Relaxed surfaces of GaFe6 (C2/m)

Miller indices refer to the conventional cell with roughly a = 8.6 Å, b = 4.1 Å, c = 4.8 Å, beta = 95.8°. A slab's termination, or an adsorbate's site, needn't be the most stable one. Unless it was free, the lattice is the bulk crystal's, which may come from another functional.

A (20-1) slab (24 Fe and 4 Ga atoms, net moment 63.4 μB), relaxed in r2SCAN:
28
Lattice="4.0732 0 0 2.0366 6.1192 0 0 0 27.1368" pbc="T T F"
Fe 4.073 2.149 7.284
Fe 2.037 3.485 7.646
Fe 4.073 4.703 8.114
Ga 2.037 6.073 8.526
Fe 2.037 1.41 8.906
Fe 4.073 2.722 9.509
Fe 2.037 4.057 10.026
Fe 4.073 5.486 10.407
Fe 4.073 0.692 10.978
Fe 2.037 2.011 11.39
Ga 4.073 3.422 11.901
Fe 2.037 4.818 12.379
Fe 2.037 0.022 12.814
Fe 4.073 1.361 13.365
Fe 2.037 2.78 13.772
Fe 4.073 4.119 14.322
Fe 2.037 5.442 14.758
Ga 2.037 0.719 15.236
Fe 4.073 2.129 15.747
Fe 2.037 3.448 16.159
Fe 4.073 4.774 16.73
Fe 4.073 0.084 17.111
Fe 2.037 1.418 17.628
Fe 4.073 2.731 18.231
Ga 2.037 4.187 18.611
Fe 4.073 5.557 19.023
Fe 4.073 0.655 19.491
Fe 2.037 1.992 19.853

A (31-1) slab (30 Fe and 5 Ga atoms, net moment 80.7 μB), relaxed in r2SCAN:
35
Lattice="6.2881 0 0 -2.0089 6.1284 0 0 0 24.6862" pbc="T T F"
Fe -0.823 3.851 7.181
Fe 3.598 5.875 7.468
Fe 3.608 1.892 7.783
Ga 1.637 3.908 7.948
Fe -0.299 5.992 8.267
Fe -0.283 1.965 8.563
Fe 3.929 3.974 8.932
Fe 1.973 6.105 9.222
Fe 1.992 1.976 9.592
Fe -0.039 4.08 9.88
Ga 0.013 0.001 10.192
Fe 4.327 2.068 10.469
Fe 2.291 4.175 10.783
Fe 2.341 0.048 11.1
Fe 0.308 2.187 11.399
Fe 4.613 4.174 11.759
Fe 4.612 0.155 12.057
Ga 2.638 2.218 12.343
Fe 0.665 4.282 12.629
Fe 0.664 0.263 12.927
Fe 4.969 2.25 13.287
Fe 2.936 4.389 13.586
Fe 2.986 0.262 13.903
Fe 0.95 2.369 14.217
Ga -1.024 4.436 14.494
Fe 5.316 0.357 14.806
Fe 3.285 2.461 15.094
Fe 1.295 4.46 15.464
Fe 1.348 0.463 15.754
Fe -0.728 2.472 16.123
Fe 3.567 4.573 16.42
Ga 3.64 0.529 16.739
Fe 1.669 2.545 16.903
Fe -0.33 4.691 17.218
Fe -0.188 0.586 17.506

A (203) slab (48 Fe and 8 Ga atoms, net moment 128.2 μB), relaxed in r2SCAN with the first 21 atoms held:
56
Lattice="4.0732 0 0 -2.0366 14.2103 0 0 0 25.6806" pbc="T T F"
Fe 0 2.01 11.37
Fe 2.037 4.077 11.388
Fe 0 6.05 11.419
Fe 2.037 8.117 11.437
Fe 0 10.176 11.423
Ga 2.037 12.169 11.404
Fe 0 14.161 11.384
Ga 2.037 2.014 12.848
Fe 0 4.007 12.829
Fe 2.037 6.066 12.815
Fe 0 8.133 12.832
Fe 0 0.022 12.868
Fe 2.037 10.106 12.864
Fe 0 12.173 12.881
Fe 0 2.019 14.326
Fe 2.037 4.078 14.312
Ga 0 6.071 14.293
Fe 2.037 8.063 14.273
Fe 0 10.122 14.259
Fe 2.037 12.189 14.277
Fe 0 14.162 14.308
Fe 0 8.197 7.163
Fe 2.037 10.147 7.175
Fe 0 12.249 7.23
Ga 2.037 14.112 7.153
Fe 2.037 0.103 8.511
Fe 0 2.093 8.533
Ga 2.037 4.07 8.542
Fe 0 5.978 8.467
Fe 2.037 8.076 8.46
Fe 0 10.163 8.491
Fe 2.037 12.134 8.574
Fe 0 12.181 9.947
Fe 0 0.039 9.951
Fe 2.037 2.025 9.97
Fe 0 4.058 9.971
Fe 2.037 6.126 9.952
Ga 0 8.102 9.958
Fe 2.037 10.08 9.963
Fe 2.037 2.038 15.742
Fe 0 8.141 15.732
Ga 2.037 10.14 15.735
Fe 0 12.117 15.743
Fe 2.037 14.178 15.724
Fe 0 3.993 15.763
Fe 2.037 6.048 15.767
Fe 0 1.998 17.101
Ga 0 14.181 17.147
Fe 2.037 4.057 17.178
Fe 0 6.048 17.177
Fe 2.037 8.075 17.177
Fe 0 10.161 17.232
Fe 2.037 12.255 17.233
Fe 2.037 6.169 18.53
Fe 0 8.105 18.496
Fe 2.037 10.031 18.537

A (111) slab (24 Fe and 4 Ga atoms, net moment 64.2 μB), relaxed in r2SCAN with the first 11 atoms held:
28
Lattice="4.7631 0 0 1.3172 6.1486 0 0 0 25.1427" pbc="T T F"
Fe 2.631 4.153 10.715
Fe 1.323 2.106 11.155
Ga 0 0 11.539
Fe 4.757 4.043 11.922
Fe 3.449 1.996 12.363
Fe 3.519 6.024 12.78
Fe 2.137 3.948 13.153
Fe 0.889 1.828 13.57
Fe 5.662 5.929 14.01
Ga 4.339 3.823 14.394
Fe 3.016 1.718 14.777
Fe 5.637 4.57 7.26
Fe 4.243 2.411 7.553
Fe 2.878 0.268 7.887
Fe 3.109 4.394 8.349
Ga 1.751 2.359 8.623
Fe 0.395 0.245 8.928
Fe 5.209 4.329 9.537
Fe 3.93 2.183 9.923
Fe 2.546 0.126 10.295
Fe 3.019 5.817 15.226
Fe 1.767 3.694 15.59
Fe 0.391 1.597 16.125
Fe 5.181 5.579 16.44
Fe 3.817 3.609 16.866
Ga 2.736 1.457 17.295
Fe 2.559 5.591 17.577
Fe 1.303 3.488 17.862

A (10-1) slab (60 Fe and 10 Ga atoms, net moment 160 μB), relaxed in r2SCAN:
70
Lattice="8.1463 0 0 0 9.435 0 0 0 25.0182" pbc="T T F"
Ga 0.004 9.375 7.227
Fe 1.991 3.454 7.528
Fe 6.148 3.463 7.521
Fe 0.001 6.948 7.81
Fe 4.074 7.249 7.843
Fe 2.133 1.025 8.04
Fe 6.011 1.03 8.019
Fe 4.067 4.597 8.308
Fe 0.001 4.537 8.47
Fe 1.942 8.162 8.706
Fe 6.206 8.17 8.702
Fe -0.001 2.146 8.781
Fe 4.073 2.28 8.875
Ga 2.046 5.723 9.109
Ga 6.095 5.732 9.07
Fe 4.071 9.243 9.445
Fe 0.003 9.242 9.685
Fe 2.022 3.254 9.884
Fe 6.124 3.267 9.867
Fe 8.143 6.814 10.208
Fe 4.074 6.861 10.156
Fe 2.051 0.861 10.492
Fe 6.096 0.872 10.455
Fe 0.006 4.423 10.837
Fe 4.067 4.45 10.755
Fe 2.049 7.926 11.106
Fe 6.097 7.943 11.099
Ga 4.075 2.014 11.419
Ga 8.144 1.977 11.398
Fe 6.105 5.515 11.712
Fe 2.042 5.5 11.75
Fe 4.069 8.995 12.037
Fe 0.005 8.971 12.095
Fe 2.03 3.137 12.384
Fe 6.115 3.159 12.355
Fe 4.08 6.59 12.634
Fe 8.141 6.568 12.663
Fe 6.105 0.756 12.923
Fe 2.041 0.732 12.981
Fe 0.005 4.212 13.306
Fe 4.068 4.227 13.268
Ga 2.035 7.713 13.599
Ga 6.112 7.75 13.621
Fe 0.013 1.784 13.92
Fe 4.061 1.801 13.913
Fe 6.104 5.304 14.181
Fe 2.042 5.277 14.263
Fe 4.059 8.866 14.527
Fe 0.013 8.855 14.564
Fe 6.113 2.913 14.81
Fe 2.035 2.866 14.863
Fe 4.088 6.473 15.135
Fe 8.132 6.46 15.151
Fe 6.106 0.485 15.333
Fe 2.039 0.484 15.574
Ga 0.015 3.995 15.949
Ga 4.064 4.004 15.91
Fe 2.036 7.447 16.143
Fe 6.11 7.581 16.238
Fe 4.168 1.565 16.312
Fe 8.05 1.557 16.316
Fe 6.109 5.19 16.549
Fe 2.043 5.13 16.71
Fe 0.098 8.697 16.999
Fe 3.977 8.702 16.978
Fe 2.035 2.478 17.176
Fe 6.109 2.779 17.208
Fe 4.119 6.273 17.49
Fe 8.108 6.264 17.498
Ga 6.106 0.352 17.792

A (201) slab (48 Fe and 8 Ga atoms, net moment 129.2 μB), relaxed in r2SCAN:
56
Lattice="4.0732 0 0 0 13.4954 0 0 0 26.6756" pbc="T T F"
Fe 0 0.228 7.153
Fe 0 11.359 7.531
Fe 2.037 1.938 8.025
Fe 0 8.675 7.972
Fe 2.037 12.951 8.311
Fe 0 6.294 8.404
Ga 0 3.732 8.739
Ga 2.037 10.384 8.656
Fe 0 1.273 9.239
Fe 2.037 7.907 9.169
Fe 2.037 5.436 9.539
Fe 0 12.288 9.636
Fe 2.037 3.05 10.141
Fe 0 9.828 10.066
Fe 2.037 0.614 10.487
Fe 0 7.388 10.482
Fe 0 4.949 10.976
Fe 2.037 11.673 10.955
Fe 0 2.498 11.416
Fe 2.037 9.227 11.354
Ga 0 0.006 11.83
Ga 2.037 6.733 11.802
Fe 0 11.001 12.239
Fe 2.037 4.261 12.265
Fe 2.037 1.803 12.654
Fe 0 8.564 12.651
Fe 2.037 12.845 13.141
Fe 0 6.133 13.166
Fe 0 3.697 13.535
Fe 2.037 10.409 13.509
Fe 0 1.244 14.022
Fe 2.037 7.978 14.024
Fe 2.037 5.542 14.437
Fe 0 12.281 14.41
Ga 2.037 3.041 14.846
Ga 0 9.81 14.873
Fe 2.037 0.549 15.26
Fe 0 7.316 15.322
Fe 0 4.869 15.72
Fe 2.037 11.593 15.7
Fe 0 2.433 16.189
Fe 2.037 9.154 16.193
Fe 0 13.493 16.534
Fe 2.037 6.714 16.61
Fe 2.037 4.255 17.039
Fe 0 11.106 17.136
Fe 2.037 1.774 17.437
Fe 0 8.635 17.507
Ga 2.037 12.811 17.937
Ga 0 6.158 18.019
Fe 2.037 10.249 18.271
Fe 0 3.591 18.364
Fe 0 1.11 18.65
Fe 2.037 7.868 18.704
Fe 2.037 5.183 19.145
Fe 2.037 2.819 19.522
